Relaxed structures: Fm-3m LaH2(111) on P-1 In4Sn3O12(001)

8 cells of LaH2(111) on 3 of In4Sn3O12(001), with [10-1] along [110]; the film is strained by +3.0% and +0.6% in the plane and −0.3% along its normal. The learned potential PET-MAD placed the film on the substrate, for up to three pairs of terminations. DFT then relaxed up to 6 Å on each side of the interface, with the rest of the substrate held and the rest of the film rigid, and the same atoms of each slab alone.

The interface (64 H, 48 In, 32 La, 144 O and 36 Sn atoms), relaxed in r2SCAN+rVV10:
324
Lattice="5.1666 6.1835 0 -13.3661 6.1835 0 0 0 50.4" pbc="T T F"
O -7.908 5.146 7.133
O -1.73 5.146 7.133
O -8.919 11.33 7.133
O -11.56 6.696 7.388
O -5.382 6.696 7.388
O 0.795 6.696 7.388
In -9.637 5.996 7.521
In -3.459 5.996 7.521
In 2.718 5.996 7.521
O -2.271 2.102 7.934
O -9.46 8.286 7.934
O -3.282 8.286 7.934
Sn -4.256 2.302 8.309
Sn 1.922 2.302 8.309
Sn -5.267 8.485 8.309
O -4.709 4.237 8.46
O 1.469 4.237 8.46
O -5.72 10.421 8.46
In -6.693 5.463 8.75
In -0.515 5.463 8.75
In -7.704 11.647 8.75
O 0.368 1.51 9.329
O -6.821 7.693 9.329
O -0.643 7.693 9.329
O -9.058 6.157 9.603
O -2.88 6.157 9.603
O 3.297 6.157 9.603
Sn -1.524 1.959 9.848
Sn -8.713 8.143 9.848
Sn -2.535 8.143 9.848
O -7.365 3.924 10.202
O -1.188 3.924 10.202
O -8.376 10.108 10.202
O -3.507 2.463 10.309
O -10.696 8.646 10.309
O -4.518 8.646 10.309
In -3.836 4.613 10.603
In 2.342 4.613 10.603
In -4.847 10.797 10.603
O -11.844 5.729 10.819
O -5.666 5.729 10.819
O 0.511 5.729 10.819
In -12.052 7.653 11.671
In -5.874 7.653 11.671
In 0.304 7.653 11.671
O -0.84 1.75 11.781
O -8.028 7.933 11.781
O -1.851 7.933 11.781
Sn -6.798 4.428 12.142
Sn -0.62 4.428 12.142
Sn -7.809 10.612 12.142
O -4.955 3.585 12.308
O 1.222 3.585 12.308
O -8.795 5.096 12.262
O -2.617 5.096 12.262
O 3.561 5.096 12.262
O -5.966 9.768 12.308
O -3.315 1.538 13.26
O -12.842 6.21 13.306
O -6.664 6.21 13.306
O -0.486 6.21 13.306
O -10.503 7.721 13.26
O -4.326 7.721 13.26
Sn -1.483 0.689 13.408
Sn -8.671 6.873 13.408
Sn -2.494 6.873 13.408
O -7.43 3.447 13.854
O -1.253 3.447 13.854
In -3.426 3.617 13.918
In 2.752 3.617 13.918
O -8.441 9.631 13.854
In -4.437 9.801 13.918
O -9.826 5.559 14.688
O -3.649 5.559 14.688
O 2.529 5.559 14.688
In -11.687 6.755 15
In -5.51 6.755 15
In 0.668 6.755 15
O -0.872 1.214 15.334
O -4.77 2.712 15.265
O 1.407 2.712 15.265
O -8.061 7.397 15.334
O -1.883 7.397 15.334
O -5.781 8.895 15.265
Sn -6.68 3.192 15.774
Sn -0.502 3.192 15.774
Sn -7.691 9.376 15.774
O -6.454 5.202 16.153
O -0.277 5.202 16.153
O -7.465 11.385 16.153
O -2.438 3.563 16.399
O -9.626 9.746 16.399
O -3.449 9.746 16.399
In -8.811 5.768 16.588
In -2.633 5.768 16.588
In 3.545 5.768 16.588
O -10.654 7.008 16.907
O -4.476 7.008 16.907
O 1.702 7.008 16.907
Sn -3.774 2.673 17.713
O -5.862 2.927 17.66
O 0.315 2.927 17.66
Sn -10.963 8.856 17.713
Sn -4.785 8.856 17.713
O -6.873 9.111 17.66
In -11.936 5.586 18.196
In -5.759 5.586 18.196
In 0.419 5.586 18.196
O -10.047 4.69 18.373
O -3.869 4.69 18.373
O 2.308 4.69 18.373
O -7.839 6.209 18.377
O -1.661 6.209 18.377
O 4.517 6.209 18.377
O -2.318 2.848 19.274
O -11.715 7.512 19.27
O -5.538 7.512 19.27
O 0.64 7.512 19.27
O -9.507 9.031 19.274
O -3.329 9.031 19.274
In -0.429 1.951 19.451
In -7.617 8.135 19.451
In -1.44 8.135 19.451
Sn -8.591 4.865 19.933
Sn -2.413 4.865 19.933
Sn 3.765 4.865 19.933
O -6.503 4.611 19.987
O -0.325 4.611 19.987
O -7.514 10.794 19.987
O -8.9 6.713 20.739
O -2.722 6.713 20.739
O 3.455 6.713 20.739
In -3.554 1.77 21.059
In -10.743 7.953 21.059
In -4.565 7.953 21.059
O -3.75 3.975 21.248
O 2.428 3.975 21.248
O -4.761 10.158 21.248
O 0.267 2.336 21.494
O -6.922 8.519 21.494
O -0.744 8.519 21.494
Sn -5.685 4.346 21.872
Sn 0.493 4.346 21.872
Sn -6.696 10.529 21.872
O -11.493 6.324 22.312
O -5.316 6.324 22.312
O 0.862 6.324 22.312
O -7.595 4.826 22.382
O -1.417 4.826 22.382
O -8.606 11.009 22.382
In -0.678 0.782 22.647
In -7.866 6.966 22.647
In -1.689 6.966 22.647
O -2.539 1.979 22.959
O -9.727 8.162 22.959
O -3.55 8.162 22.959
In -2.762 3.92 23.729
In -9.95 10.104 23.729
In -3.773 10.104 23.729
O -4.935 4.09 23.793
O 1.243 4.09 23.793
O -5.946 10.274 23.793
Sn -10.882 6.848 24.238
Sn -4.705 6.848 24.238
Sn 1.473 6.848 24.238
O 0.477 1.328 24.341
O -6.712 7.511 24.341
O -0.534 7.511 24.341
O -9.05 6 24.386
O -2.873 6 24.386
O 3.305 6 24.386
O -7.376 3.92 25.327
O -3.541 2.482 25.4
O -1.213 3.993 25.418
O -10.751 8.633 25.393
O -4.614 8.637 25.388
Sn -6.62 9.3 25.445
O -8.462 10.178 25.368
Sn -5.535 3.11 25.509
Sn 0.646 3.116 25.489
O -5.312 5.798 25.911
In 4.822 6.06 25.949
O -11.56 5.91 25.983
O 0.871 5.857 25.984
In -7.533 6.013 25.973
In -1.333 6.061 25.998
O -7.814 7.979 26.69
O -0.413 1.784 26.798
O -1.5 7.944 26.835
In -2.272 2.987 27.037
In -3.337 9.15 26.983
In -9.601 9.184 27.066
O -8.98 5.033 27.173
O -6.202 9.889 27.435
O -5.048 3.646 27.518
O 1.353 3.68 27.483
O 3.658 5.144 27.641
O -2.627 5.123 27.661
Sn -10.76 5.586 27.865
Sn -4.655 5.595 27.854
Sn 1.608 5.658 27.929
O -4.493 7.649 28.031
O 1.732 7.713 28.057
O -10.618 7.623 28.188
O -6.673 6.014 28.263
In -6.722 8.185 28.515
In 0.687 2.041 28.723
O -0.266 6.03 28.659
In -0.534 8.197 28.846
O -12.548 6.065 28.932
O -1.172 3.049 28.991
O -2.484 9.376 28.952
O -8.64 9.158 29.095
Sn -7.538 5.003 29.811
Sn -1.789 5.169 29.77
O -9.571 5.589 29.791
Sn -8.929 11.138 29.783
In -2.558 1.801 29.933
O -4.23 5.577 29.9
O 2.401 5.804 29.913
In -3.925 7.917 30.033
In -9.762 7.651 30.15
O -1.955 7.229 30.365
O -6.024 8.159 30.442
O -4.432 2.44 30.759
O -11.582 8.31 31.065
O -1.304 1.654 31.605
O -3.746 9.276 31.664
H -8.754 7.745 31.767
La -4.614 4.532 32.015
H -0.327 6.051 32.343
H -6.001 11.013 32.315
H -4.304 6.891 32.468
La -12.871 6.513 32.571
La -6.034 8.609 32.609
La -8.83 5.16 32.709
La -2.075 7.801 32.658
La -0.826 3.736 32.76
La 1.814 7.027 32.752
La -10.33 9.404 32.814
H -3.018 3.146 33.038
H -6.749 3.931 32.965
H 3.569 5.48 33.027
H -2.535 5.399 33.438
H -6.793 6.392 33.466
H -10.525 7.009 33.532
H -8.048 9.964 33.496
H 1.328 4.738 33.559
H 0.05 8.403 33.627
H 0.973 2.411 33.809
H -1.276 1.568 33.885
H -4.194 9.413 33.919
H -4.816 4.691 35.142
H -12.8 6.204 35.106
H -0.884 3.913 35.196
H -8.817 5.426 35.193
H 1.739 6.988 35.222
H -2.251 7.765 35.215
H -6.227 8.532 35.237
H -10.216 9.331 35.221
La -2.638 5.449 36.007
La -6.613 6.225 35.974
La -10.59 6.982 36.006
La -0.036 8.555 36.035
La -7.991 10.067 36.005
La -1.212 1.572 36.117
La 1.325 4.675 36.07
La -4.044 9.313 36.131
H 0.987 2.353 36.81
H -3 3.126 36.81
H -6.987 3.899 36.81
H 3.571 5.445 36.81
H -0.416 6.218 36.81
H -4.404 6.991 36.81
H -8.391 7.764 36.81
H -5.808 10.856 36.81
H -1.222 1.581 38.462
H 1.361 4.673 38.462
H -2.626 5.446 38.462
H -6.614 6.219 38.462
H -10.601 6.992 38.462
H -0.043 8.538 38.462
H -4.03 9.311 38.462
H -8.018 10.084 38.462
La 0.986 2.354 39.261
La -3.001 3.127 39.261
La -6.989 3.9 39.261
La 3.57 5.446 39.261
La -0.418 6.219 39.261
La -4.405 6.992 39.261
La -8.393 7.765 39.261
La -5.809 10.857 39.261
H -0.797 3.899 40.084
H -4.784 4.672 40.084
H -8.772 5.445 40.084
H -12.759 6.218 40.084
H 1.786 6.991 40.084
H -2.201 7.764 40.084
H -6.189 8.537 40.084
H -10.176 9.31 40.084
H 0.986 2.346 41.748
H -3.001 3.119 41.748
H -6.989 3.892 41.748
H 3.57 5.438 41.748
H -0.418 6.211 41.748
H -4.405 6.984 41.748
H -8.393 7.757 41.748
H -5.809 10.848 41.748
La -0.793 3.893 42.424
La -4.78 4.666 42.424
La -8.768 5.439 42.424
La -12.755 6.212 42.424
La 1.791 6.985 42.424
La -2.197 7.758 42.424
La -6.184 8.531 42.424
La -10.172 9.304 42.424
H -1.18 1.573 43.284
H 1.403 4.665 43.284
H -2.584 5.438 43.284
H -6.572 6.211 43.284
H -10.559 6.984 43.284
H -0.001 8.53 43.284
H -3.988 9.303 43.284
H -7.976 10.076 43.284

The strained slab of Fm-3m LaH2(111) alone (64 H and 32 La atoms), relaxed in r2SCAN+rVV10:
96
Lattice="5.1666 6.1835 0 -13.3661 6.1835 0 0 0 25.6" pbc="T T F"
H 0.889 2.367 7.152
H -3.098 3.14 7.152
H -7.085 3.913 7.152
H 3.473 5.459 7.152
H -0.514 6.232 7.152
H -4.502 7.005 7.152
H -8.489 7.778 7.152
H -5.906 10.869 7.152
La -0.896 3.912 8.042
La -4.883 4.685 8.043
La -8.87 5.458 8.042
La -12.858 6.231 8.042
La 1.688 7.004 8.042
La -2.3 7.777 8.042
La -6.287 8.55 8.042
La -10.275 9.323 8.042
H -1.269 1.59 8.704
H 1.315 4.682 8.705
H -2.672 5.455 8.704
H -6.66 6.227 8.704
H -10.647 7 8.704
H -0.089 8.546 8.705
H -4.077 9.319 8.704
H -8.064 10.092 8.704
H -0.882 3.908 10.378
H -4.869 4.681 10.379
H -8.856 5.454 10.378
H -12.844 6.227 10.378
H 1.701 7 10.378
H -2.286 7.773 10.378
H -6.273 8.546 10.378
H -10.261 9.319 10.378
La -1.256 1.585 11.166
La 1.328 4.677 11.167
La -2.66 5.45 11.166
La -6.647 6.223 11.166
La -10.635 6.996 11.166
La -0.077 8.542 11.166
La -4.064 9.315 11.166
La -8.051 10.088 11.166
H 0.949 2.362 11.972
H -3.039 3.135 11.972
H -7.026 3.908 11.972
H 3.532 5.453 11.972
H -0.455 6.226 11.972
H -4.443 6.999 11.972
H -8.43 7.772 11.972
H -5.847 10.864 11.972
H -1.261 1.589 13.624
H 1.322 4.681 13.624
H -2.665 5.454 13.624
H -6.653 6.227 13.624
H -10.64 7 13.624
H -0.082 8.546 13.624
H -4.069 9.319 13.624
H -8.057 10.092 13.624
La 0.947 2.362 14.423
La -3.04 3.135 14.423
La -7.027 3.908 14.423
La 3.531 5.454 14.423
La -0.457 6.227 14.423
La -4.444 7 14.423
La -8.431 7.773 14.423
La -5.848 10.865 14.423
H -0.836 3.907 15.246
H -4.823 4.68 15.246
H -8.811 5.453 15.246
H -12.798 6.226 15.246
H 1.747 6.999 15.246
H -2.24 7.772 15.246
H -6.227 8.545 15.246
H -10.215 9.318 15.246
H 0.947 2.354 16.91
H -3.04 3.127 16.91
H -7.027 3.9 16.91
H 3.531 5.446 16.91
H -0.457 6.219 16.91
H -4.444 6.992 16.91
H -8.431 7.765 16.91
H -5.848 10.857 16.91
La -0.832 3.901 17.586
La -4.819 4.674 17.586
La -8.806 5.447 17.586
La -12.794 6.22 17.586
La 1.752 6.993 17.586
La -2.236 7.766 17.586
La -6.223 8.539 17.586
La -10.211 9.312 17.586
H -1.219 1.581 18.446
H 1.364 4.673 18.446
H -2.623 5.446 18.446
H -6.611 6.219 18.446
H -10.598 6.992 18.446
H -0.04 8.538 18.446
H -4.027 9.311 18.446
H -8.015 10.084 18.446
